Relaxed surfaces of FeCo7 (Fm-3m)

Miller indices refer to the conventional cell with roughly a = 7.1 Å. A slab's termination, or an adsorbate's site, needn't be the most stable one. Unless it was free, the lattice is the bulk crystal's, which may come from another functional.

A (111) slab (21 Co and 3 Fe atoms, net moment 43.5 μB), relaxed in RPBE with the first 12 atoms held:
24
Lattice="5.0456 0 0 -2.5228 4.3696 0 0 0 24.4392" pbc="T T F"
Fe 0 0 5.804
Co -1.26 2.186 5.877
Co 1.26 2.186 5.877
Co 0 4.368 5.877
Co 0 1.451 7.861
Co 2.523 1.457 7.888
Co -1.266 3.644 7.861
Co 1.266 3.644 7.861
Co 1.261 0.728 9.94
Co 3.784 0.728 9.94
Fe 0 2.913 9.94
Co 2.523 2.913 9.94
Co 0 0 11.988
Co 2.523 0.005 11.992
Co 1.265 2.183 11.992
Co 3.78 2.183 11.992
Co 0 1.452 14.069
Fe 2.523 1.457 14.067
Co -1.266 3.644 14.069
Co 1.266 3.644 14.069
Co 0 2.913 16.032
Co 1.254 0.724 16.077
Co 3.791 0.724 16.077
Co 2.523 2.921 16.077

A (111) slab with O added as an adsorbate (63 Co, 9 Fe and 1 O atoms, net moment 130.3 μB), relaxed in RPBE with the first 36 atoms held:
73
Lattice="0 8.7392 0 -7.5683 4.3696 0 0 0 24.4392" pbc="T T F"
Co -1.255 0.725 5.855
Co -5.046 2.913 5.897
Co -2.523 2.921 5.855
Co 0 2.913 5.897
Co -6.313 5.094 5.855
Co -3.778 5.094 5.855
Co -1.268 5.094 5.855
Co -5.046 7.29 5.855
Co -2.523 7.283 5.897
Co 0 7.29 5.855
Co -6.3 9.464 5.855
Co -3.791 9.464 5.855
Fe -2.523 1.457 7.869
Co 0 1.452 7.861
Co -6.31 3.643 7.861
Co -3.781 3.643 7.861
Co -1.265 3.643 7.861
Fe -5.046 5.826 7.869
Co -2.523 5.822 7.861
Fe 0 5.826 7.869
Co -6.303 8.013 7.861
Co -3.788 8.013 7.861
Co -1.258 8.013 7.861
Co -5.046 10.192 7.861
Co 0 0 9.94
Co -3.784 2.185 9.94
Co -1.261 2.185 9.94
Co -5.046 4.37 9.94
Co -2.523 4.37 9.94
Co 0 4.37 9.94
Co -6.307 6.554 9.94
Co -3.784 6.554 9.94
Co -1.261 6.554 9.94
Co -5.046 8.739 9.94
Co -2.523 8.739 9.94
Co -6.307 10.924 9.94
Co -1.261 0.728 12
Fe -5.056 2.919 12
Co -2.522 2.905 11.985
Co -6.309 5.101 11.987
Co -3.783 5.097 11.97
Co -1.259 5.088 11.976
Fe -7.566 7.276 12.009
Co -5.036 7.285 11.976
Fe -2.516 7.284 12.009
Co -0.004 7.283 11.987
Co -6.306 9.467 11.97
Co -3.777 9.471 11.985
Co -3.784 3.646 14.043
Co -5.035 5.829 14.021
Co -2.521 5.812 14.045
Co -6.294 8.016 14.045
Co -7.565 10.185 14.021
Co -5.049 10.193 14.043
Co -0.005 1.449 14.121
Co -2.517 1.453 14.089
Co -1.268 3.634 14.068
Co -6.326 3.652 14.088
Co -3.781 8.021 14.068
Co -1.257 8.019 14.121
Co -3.833 2.213 16.022
Co -5.03 4.376 16.033
Co -3.764 6.549 16.024
Co -1.251 6.498 16.026
Co -6.253 6.574 16.026
Co -7.553 8.724 16.024
Co -6.305 10.907 16.033
Fe -2.521 4.358 16.092
Fe -5.035 8.744 16.092
Co -1.246 2.213 16.169
Fe -7.51 4.336 16.247
Co -2.539 8.712 16.169
O -1.258 0.726 17.335

A (111) slab with O added as an adsorbate (63 Co, 9 Fe and 1 O atoms, net moment 130.1 μB), relaxed in RPBE with the first 36 atoms held:
73
Lattice="0 8.7392 0 -7.5683 4.3696 0 0 0 24.4392" pbc="T T F"
Fe 0 0 5.804
Fe -2.523 4.37 5.804
Fe -5.046 8.739 5.804
Co -3.785 2.186 5.877
Co -1.26 2.186 5.877
Co -5.046 4.368 5.877
Co 0 4.368 5.877
Co -6.308 6.555 5.877
Co -3.783 6.555 5.877
Co -1.263 6.555 5.877
Co -2.523 8.738 5.877
Co -6.306 10.925 5.877
Co -2.523 1.457 7.888
Co 0 1.451 7.861
Co -6.312 3.644 7.861
Co -3.779 3.644 7.861
Co -1.266 3.644 7.861
Co -5.046 5.826 7.888
Co -2.523 5.82 7.861
Co 0 5.826 7.888
Co -6.302 8.014 7.861
Co -3.789 8.014 7.861
Co -1.257 8.014 7.861
Co -5.046 10.19 7.861
Co -1.261 0.728 9.94
Fe -5.046 2.913 9.94
Co -2.523 2.913 9.94
Fe 0 2.913 9.94
Co -6.307 5.098 9.94
Co -3.784 5.098 9.94
Co -1.261 5.098 9.94
Co -5.046 7.283 9.94
Fe -2.523 7.283 9.94
Co 0 7.283 9.94
Co -6.307 9.467 9.94
Co -3.784 9.467 9.94
Co -0.004 0.002 11.987
Co -3.779 2.182 11.995
Co -1.267 2.182 11.995
Co -5.041 4.372 11.986
Co -2.523 4.365 11.987
Co -0.005 4.372 11.986
Co -6.307 6.549 11.986
Co -3.788 6.557 11.986
Co -1.257 6.557 11.986
Co -5.042 8.742 11.987
Co -2.523 8.745 11.995
Co -6.307 10.919 11.986
Co -6.31 3.643 14.046
Co -2.523 5.822 14.046
Co -6.303 8.013 14.046
Co -0.006 1.443 14.075
Fe -2.523 1.457 14.098
Co -3.77 3.643 14.075
Co -1.276 3.643 14.075
Fe -5.046 5.826 14.05
Fe 0 5.826 14.05
Co -3.793 8.023 14.075
Co -1.253 8.023 14.075
Co -5.039 10.182 14.075
Co -5.089 2.938 16.009
Co -2.523 7.233 16.009
Co -7.525 7.308 16.009
Co -6.307 5.096 16.054
Co -3.783 5.099 16.054
Co -1.263 5.099 16.054
Co -5.047 7.283 16.054
Co -6.307 9.466 16.054
Co -7.567 11.653 16.054
Co -1.205 0.696 16.178
Co -2.523 2.978 16.178
Co -3.84 9.435 16.178
O -2.523 1.457 17.266

A (111) slab with O added as an adsorbate (63 Co, 9 Fe and 1 O atoms, net moment 130.2 μB), relaxed in RPBE with the first 36 atoms held:
73
Lattice="0 8.7392 0 -7.5683 4.3696 0 0 0 24.4392" pbc="T T F"
Co -1.255 0.725 5.855
Co -5.046 2.913 5.897
Co -2.523 2.921 5.855
Co 0 2.913 5.897
Co -6.313 5.094 5.855
Co -3.778 5.094 5.855
Co -1.268 5.094 5.855
Co -5.046 7.29 5.855
Co -2.523 7.283 5.897
Co 0 7.29 5.855
Co -6.3 9.464 5.855
Co -3.791 9.464 5.855
Fe -2.523 1.457 7.869
Co 0 1.452 7.861
Co -6.31 3.643 7.861
Co -3.781 3.643 7.861
Co -1.265 3.643 7.861
Fe -5.046 5.826 7.869
Co -2.523 5.822 7.861
Fe 0 5.826 7.869
Co -6.303 8.013 7.861
Co -3.788 8.013 7.861
Co -1.258 8.013 7.861
Co -5.046 10.192 7.861
Co 0 0 9.94
Co -3.784 2.185 9.94
Co -1.261 2.185 9.94
Co -5.046 4.37 9.94
Co -2.523 4.37 9.94
Co 0 4.37 9.94
Co -6.307 6.554 9.94
Co -3.784 6.554 9.94
Co -1.261 6.554 9.94
Co -5.046 8.739 9.94
Co -2.523 8.739 9.94
Co -6.307 10.924 9.94
Co -1.268 0.733 11.979
Fe -5.041 2.915 12.018
Co -2.526 2.915 11.989
Fe -0.002 2.917 12.001
Co -6.304 5.096 11.983
Co -3.784 5.094 11.989
Co -1.261 5.098 11.977
Co -5.045 7.275 11.979
Fe -2.52 7.279 12.001
Co -6.302 9.471 11.98
Co -3.785 9.471 11.983
Co -7.562 11.655 11.98
Co -5.048 5.815 14.045
Co -7.564 10.198 14.031
Co -2.533 10.199 14.045
Co 0 1.449 14.051
Co -3.772 3.649 14.118
Co -6.302 3.654 14.083
Co -1.268 3.655 14.07
Co -2.514 5.813 14.07
Co -6.296 8.015 14.056
Co -3.791 8.015 14.051
Co -1.253 8.019 14.056
Co -5.032 10.194 14.083
Co -1.218 2.176 16.025
Co -6.309 6.559 16.025
Co -3.77 6.596 16.025
Co -1.257 6.563 16.035
Co -7.559 8.739 16.035
Co -2.52 8.735 16.025
Co -6.352 10.898 16.038
Co -5.086 4.406 16.147
Fe -5.054 8.729 16.104
Fe -0.013 8.737 16.104
Co -3.773 10.871 16.147
Fe -2.481 4.394 16.219
O -3.804 3.63 17.29
